Relaxed surfaces of LaScSi (I4/mmm)

Miller indices refer to the conventional cell with roughly a = 4.4 Å, c = 16.0 Å. A slab's termination, or an adsorbate's site, needn't be the most stable one. Unless it was free, the lattice is the bulk crystal's, which may come from another functional.

A (001) slab (4 La, 4 Sc and 4 Si atoms, net moment 3.5 μB), relaxed in r2SCAN:
12
Lattice="4.3522 0 0 0 4.3522 0 0 0 29.5463" pbc="T T F"
La 0 0 7.922
Si 2.176 2.176 8.788
Sc 2.176 0 10.713
Sc 0 2.176 10.713
Si 2.176 2.176 12.607
La 0 0 13.607
La 2.176 2.176 15.939
Si 0 0 16.939
Sc 2.176 0 18.833
Sc 0 2.176 18.833
Si 0 0 20.758
La 2.176 2.176 21.624

A (110) slab (8 La, 8 Sc and 8 Si atoms, net moment 7 μB), relaxed in r2SCAN:
24
Lattice="6.1549 0 0 -3.0775 8.1417 0 0 0 27.9499" pbc="T T F"
Sc 0.64 0 8.082
La 3.145 2.782 9.412
La 0.067 5.359 9.412
Si 0.077 2.098 9.517
Si 3.155 6.044 9.517
Sc 4.679 0 10.717
Sc 1.577 0 10.992
Si 3.172 1.902 12.378
Si 0.095 6.24 12.378
La 0.082 2.91 12.495
La 3.159 5.231 12.495
Sc 4.758 0 13.866
Sc 1.68 0 14.084
La 3.159 2.91 15.455
La 0.082 5.231 15.455
Si 0.095 1.902 15.572
Si 3.172 6.24 15.572
Sc 4.654 0 16.958
Sc 1.601 0 17.233
Si 3.155 2.098 18.433
Si 0.077 6.044 18.433
La 0.067 2.782 18.537
La 3.145 5.359 18.537
Sc 3.717 0 19.868

A (112) slab (8 La, 8 Sc and 8 Si atoms, net moment 9.4 μB), relaxed in r2SCAN:
24
Lattice="6.1549 0 0 0 8.704 0 0 0 25.8039" pbc="T T F"
Si 0 1.779 8.014
La 3.077 2.645 8.25
Sc 1.525 8.251 8.605
Sc 4.629 8.251 8.605
La 0 4.882 9.052
Si 3.077 5.845 9.306
Si 3.077 0.721 10.699
La 0 1.618 11.101
Sc 1.544 7.071 11.451
Sc 4.61 7.071 11.451
La 3.077 3.85 11.877
Si 0 4.773 12.189
Si 0 8.283 13.614
La 3.077 0.501 13.927
Sc 1.544 5.985 14.353
Sc 4.61 5.985 14.353
La 0 2.733 14.703
Si 3.077 3.631 15.105
Si 3.077 7.21 16.498
La 0 8.173 16.751
Sc 1.525 4.804 17.199
Sc 4.629 4.804 17.199
La 3.077 1.707 17.554
Si 0 2.572 17.789

A (100) slab (10 La, 10 Sc and 10 Si atoms, net moment 10.2 μB), relaxed in r2SCAN:
30
Lattice="4.3522 0 0 0 16.2835 0 0 0 24.3444" pbc="T T F"
Sc 2.176 0 7.597
La 0 5.199 7.867
Sc 2.176 8.142 7.854
La 0 11.085 7.867
Si 0 1.927 7.99
Si 0 14.357 7.99
Sc 0 0 9.88
Si 2.176 6.209 9.915
Si 2.176 10.075 9.915
La 2.176 2.837 10.001
Sc 0 8.142 10.003
La 2.176 13.447 10.001
Sc 2.176 0 12.172
Si 0 1.864 12.172
La 0 5.264 12.172
Sc 2.176 8.142 12.172
La 0 11.02 12.172
Si 0 14.42 12.172
La 2.176 2.837 14.343
Sc 0 8.142 14.342
La 2.176 13.447 14.343
Si 2.176 6.209 14.43
Si 2.176 10.075 14.43
Sc 0 0 14.465
Si 0 1.927 16.354
Si 0 14.357 16.354
La 0 5.199 16.477
Sc 2.176 8.142 16.491
La 0 11.085 16.477
Sc 2.176 0 16.747

A (301) slab (16 La, 16 Sc and 16 Si atoms, net moment 14.1 μB), relaxed in r2SCAN with the first 18 atoms held:
48
Lattice="4.3522 0 0 -2.1761 24.522 0 0 0 26.9029" pbc="T T F"
La 0 4.853 11.346
Sc 2.176 7.723 11.602
La 0 10.594 11.858
Si 0 13.93 12.155
Sc 2.176 15.833 12.325
Si 0 17.736 12.494
La 0 21.072 12.791
Sc 2.176 23.943 13.047
La 2.176 2.292 13.303
Si 2.176 5.628 13.6
Sc 0 7.53 13.77
Si 2.176 9.433 13.939
La 2.176 12.769 14.236
Sc 0 15.64 14.492
La 2.176 18.511 14.748
Si 2.176 21.847 15.045
Sc 0 23.75 15.215
Si 0 1.13 15.384
Sc 2.176 16.531 7.815
Si 0 14.692 7.914
La 0 21.461 8.442
Si 0 18.313 8.481
Sc 2.176 24.38 8.729
La 2.176 2.769 9.01
Sc 0 7.928 9.288
Si 2.176 6.002 9.485
La 2.176 13.229 9.472
Si 2.176 9.796 9.866
Sc 0 16.09 10.117
La 2.176 18.974 10.51
Si 2.176 22.262 10.594
Sc 0 24.156 10.865
Si 0 1.561 10.959
La 0 4.508 15.687
Sc 2.176 7.327 16.04
La 0 10.162 16.193
Si 0 13.485 16.57
Sc 2.176 15.39 16.655
Si 0 17.326 16.867
La 0 20.67 17.013
Sc 2.176 23.605 17.332
La 2.176 1.97 17.544
Si 2.176 5.248 17.764
Si 2.176 9.062 18.112
Sc 0 7.121 18.33
La 2.176 12.278 18.534
Sc 0 15.204 18.791
La 2.176 18.001 18.911

A (312) slab (16 La, 16 Sc and 16 Si atoms, net moment 16.9 μB), relaxed in r2SCAN:
48
Lattice="8.704 0 0 4.3515 13.0565 0 0 0 25.8595" pbc="T T F"
Si 1.925 0.521 8.133
La 9.241 7.455 8.177
Sc 5.344 10.907 8.152
Sc 7.188 4.498 8.405
La 4.881 1.563 8.542
Si 3.563 8.71 8.631
Sc 5.822 7.207 9.173
Si 7.348 9.566 9.34
La 1.644 3.357 9.398
Sc 8.301 0.626 9.459
Si 4.814 4.433 9.802
La 10.363 10.75 9.762
Si 8.377 5.683 10.519
La 7.071 12.472 10.842
Sc 4.896 9.581 10.918
Sc 7.116 3.041 11.048
La 2.771 6.751 11.061
Si 5.881 0.498 11.207
Si 0.71 1.672 11.937
Sc 5.957 5.703 12.065
La 8.147 8.472 12.077
Sc 12.529 12.183 12.226
La 3.857 2.728 12.428
Si 11.274 9.605 12.562
Si 6.133 10.705 13.297
La 9.198 4.525 13.432
Sc 4.878 8.127 13.634
Sc 7.099 1.55 13.794
La 9.26 11.838 13.782
Si 3.641 5.582 13.922
Si 7.174 6.755 14.653
La 1.581 0.503 14.799
Sc 5.94 4.212 14.811
Sc 3.807 10.729 14.942
La 10.336 7.838 15.018
Si 4.678 1.571 15.341
Si 8.241 2.82 16.058
La 7.044 9.56 16.098
Sc 4.755 6.627 16.4
La 2.707 3.897 16.461
Si 10.059 10.744 16.519
Sc 7.233 0.047 16.686
Si 5.14 11.6 17.228
La 8.175 5.69 17.318
Sc 5.868 2.756 17.454
Si 2.426 6.733 17.727
Sc 3.359 9.403 17.708
La 8.166 12.855 17.683

A (101) slab (12 La, 12 Sc and 12 Si atoms, net moment 11.7 μB), relaxed in r2SCAN:
36
Lattice="4.3522 0 0 0 16.8551 0 0 0 28.2538" pbc="T T F"
Sc 0 0.419 7.947
La 2.176 3.231 8.637
La 0 11.878 8.86
Si 0 14.96 9.543
Si 2.176 6.388 9.615
Sc 0 8.195 9.66
Sc 2.176 16.694 9.937
Si 2.176 10.191 10.209
Si 0 1.813 10.341
La 0 4.995 11.336
La 2.176 13.496 11.398
Sc 2.176 7.791 11.943
Sc 0 16.278 12.051
La 2.176 2.193 12.75
La 0 10.611 12.655
Si 2.176 5.449 13.66
Si 0 13.868 13.738
Sc 0 7.289 14.101
Sc 2.176 15.746 14.153
Si 2.176 9.167 14.516
Si 0 0.731 14.593
La 0 3.987 15.504
La 2.176 12.424 15.599
Sc 2.176 6.757 16.203
Sc 0 15.244 16.311
La 2.176 1.185 16.918
La 0 9.539 16.856
Si 2.176 4.367 17.913
Si 0 12.844 18.045
Sc 0 6.342 18.317
Sc 2.176 14.84 18.594
Si 0 16.647 18.639
Si 2.176 8.075 18.711
La 2.176 11.157 19.394
La 0 2.949 19.617
Sc 2.176 5.761 20.307

A (310) slab (16 La, 16 Sc and 16 Si atoms, net moment 16.4 μB), relaxed in r2SCAN:
48
Lattice="10.6603 0 0 1.7761 10.5113 0 0 0 26.6503" pbc="T T F"
La 4.047 3.493 8.026
Si 1.718 1.334 8.139
Sc 3.699 9.055 8.433
Sc 7.579 3.624 8.703
La 6.64 0.301 9.248
Si 3.089 6.233 9.191
La 11.217 3.899 9.321
Sc 5.903 6.095 9.629
Si 6.07 8.815 9.559
Sc 10.323 0.631 9.75
Si 5.678 2.975 10.53
Si 8.624 5.402 10.536
La 11.226 7.584 10.495
La 3.143 0.906 10.801
Sc 4.052 7.913 11.294
Sc 8.487 2.595 11.372
Si 10.12 10.31 11.803
La 3.174 4.504 11.901
Si 0.559 2.284 11.996
La 7.593 8.18 12.091
Sc 6.664 4.805 12.498
Sc 2.182 10.011 12.592
Si 2.081 7.205 13.203
La 5.806 1.311 13.342
La 10.184 4.996 13.308
Si 5.025 9.613 13.447
Sc 4.924 6.807 14.058
Sc 9.326 1.502 14.152
La 10.174 8.638 14.559
La 2.155 1.802 14.75
Si 4.771 4.022 14.654
Si 7.646 6.508 14.847
Sc 7.503 3.712 15.278
Sc 3.054 8.905 15.356
La 2.187 5.4 15.849
Si 7.367 0.904 16.114
Si 10.312 3.332 16.12
La 6.541 9.234 16.156
Sc 5.667 5.675 16.9
Sc 10.087 0.212 17.022
Si 11.696 8.003 17.091
La 4.773 2.408 17.33
La 9.35 6.006 17.402
Si 2.241 0.074 17.46
Sc 8.411 2.683 17.948
Sc 3.407 7.763 18.217
Si 3.612 4.973 18.512
La 1.283 2.814 18.624

A (301) slab (16 La, 16 Sc and 16 Si atoms, net moment 16.3 μB), relaxed in r2SCAN with the first 18 atoms held:
48
Lattice="4.3522 0 0 -2.1761 24.522 0 0 0 26.9443" pbc="T T F"
Sc 2.176 16.219 11.433
Si 0 18.122 11.602
La 0 21.458 11.899
Sc 2.176 24.329 12.155
La 2.176 2.678 12.411
Si 2.176 6.014 12.708
Sc 0 7.917 12.878
Si 2.176 9.819 13.047
La 2.176 13.155 13.344
Sc 0 16.026 13.6
La 2.176 18.897 13.856
Si 2.176 22.233 14.153
Sc 0 24.136 14.323
Si 0 1.517 14.492
La 0 4.853 14.789
Sc 2.176 7.723 15.045
La 0 10.594 15.301
Si 0 13.93 15.598
Sc 0 0.145 7.945
La 2.176 3.042 8.153
Sc 0 8.309 8.338
Si 2.176 6.367 8.56
Si 2.176 10.192 8.888
La 2.176 13.477 9.047
Sc 0 16.409 9.306
La 2.176 19.291 9.634
Si 2.176 22.642 9.878
Sc 0 24.434 9.996
Si 0 1.918 10.084
La 0 5.266 10.452
Sc 2.176 8.114 10.627
La 0 10.94 10.95
Si 0 14.298 11.174
Sc 2.176 15.844 15.751
Si 0 17.75 16.028
La 0 21.089 16.234
Sc 2.176 23.902 16.568
La 2.176 2.204 16.717
Si 2.176 5.652 17.172
Si 2.176 9.47 17.17
Sc 0 7.682 17.399
La 2.176 12.733 17.574
Sc 0 15.63 17.881
La 2.176 18.558 18.157
Si 2.176 21.82 18.302
Si 0 1.099 18.657
La 0 4.231 18.828
Sc 0 23.693 18.855

A (101) slab (6 La, 6 Sc and 6 Si atoms, net moment 5.8 μB), relaxed in r2SCAN with the first 6 atoms held:
18
Lattice="4.3522 0 0 -2.1761 8.4275 0 0 0 27.5096" pbc="T T F"
Sc 2.176 7.866 12.025
La 2.176 2.223 12.769
Si 2.176 5.458 13.634
Sc 0 7.304 14.127
Si 0 0.722 14.62
La 0 3.957 15.485
Sc 0 0.454 7.935
La 2.176 3.24 8.66
Si 2.176 6.564 9.508
Sc 0 8.296 9.915
Si 0 1.846 10.358
La 0 5.063 11.306
Sc 2.176 6.747 16.269
La 2.176 1.107 16.89
Si 2.176 4.359 17.975
Sc 0 6.335 18.549
Si 2.176 8.121 18.625
La 0 2.701 19.372

A (103) slab (16 La, 16 Sc and 16 Si atoms, net moment 15.8 μB), relaxed in r2SCAN:
48
Lattice="4.3522 0 0 0 20.8717 0 0 0 29.2219" pbc="T T F"
Sc 0 1.212 7.939
Si 0 19.438 8.516
Si 2.176 8.838 8.551
La 0 6.897 9.327
Sc 0 10.406 9.322
La 2.176 17.336 9.371
Sc 2.176 20.787 9.551
La 2.176 3.434 9.758
La 0 14.025 9.792
Si 2.176 11.955 10.621
Si 0 1.491 10.754
Sc 2.176 9.063 11.187
Sc 0 19.48 11.272
Si 2.176 6.225 11.685
Si 0 16.64 11.689
La 0 4.126 12.802
La 2.176 14.535 12.84
Sc 0 7.701 12.915
Sc 2.176 18.117 12.939
La 0 11.355 12.958
La 2.176 0.894 13.053
Si 2.176 9.229 14.079
Si 0 19.624 14.125
Sc 2.176 6.361 14.592
Sc 0 16.779 14.63
Si 2.176 3.515 15.097
Si 0 13.911 15.143
La 0 1.374 16.169
Sc 0 5.023 16.283
La 2.176 11.785 16.264
Sc 2.176 15.439 16.307
La 0 8.605 16.382
La 2.176 19.014 16.42
Si 2.176 6.5 17.533
Si 0 16.914 17.537
Sc 2.176 3.66 17.95
Sc 0 14.077 18.035
Si 2.176 0.778 18.468
Si 0 11.185 18.601
La 2.176 9.115 19.43
La 0 19.705 19.464
Sc 0 2.353 19.671
La 0 5.803 19.851
Sc 2.176 12.734 19.899
La 2.176 16.242 19.895
Si 2.176 3.701 20.706
Si 0 14.302 20.67
Sc 2.176 1.056 21.283

A (102) slab (12 La, 12 Sc and 12 Si atoms, net moment 9.7 μB), relaxed in r2SCAN with the first 13 atoms held:
36
Lattice="4.3522 0 0 0 18.464 0 0 0 28.0553" pbc="T T F"
La 2.176 15.877 11.998
Sc 2.176 3.077 12.559
Sc 2.176 12.309 12.559
La 2.176 8.741 13.119
Si 0 13.993 13.459
Si 2.176 0.366 13.577
La 0 5.619 13.918
Sc 0 2.051 14.478
Sc 0 11.283 14.478
La 0 16.947 15.038
Si 2.176 3.736 15.378
Si 0 8.572 15.496
La 2.176 13.825 15.837
Si 0 12.892 8.037
Sc 2.176 14.648 8.592
La 2.176 11.089 9.124
Si 0 16.011 9.906
Si 2.176 2.497 9.989
La 0 7.718 10.297
Sc 0 4.118 10.491
Sc 0 13.408 10.615
La 0 0.6 10.909
Si 2.176 5.845 11.493
Si 0 10.644 11.633
Sc 2.176 1.034 16.353
Sc 2.176 10.259 16.373
La 2.176 6.732 16.844
Si 0 11.94 17.339
Si 2.176 16.776 17.402
La 0 3.507 17.797
Sc 0 0.093 18.268
Sc 0 9.259 18.276
La 0 15.014 18.744
Si 2.176 1.637 19.039
La 2.176 11.717 19.488
Sc 2.176 17.602 20.097
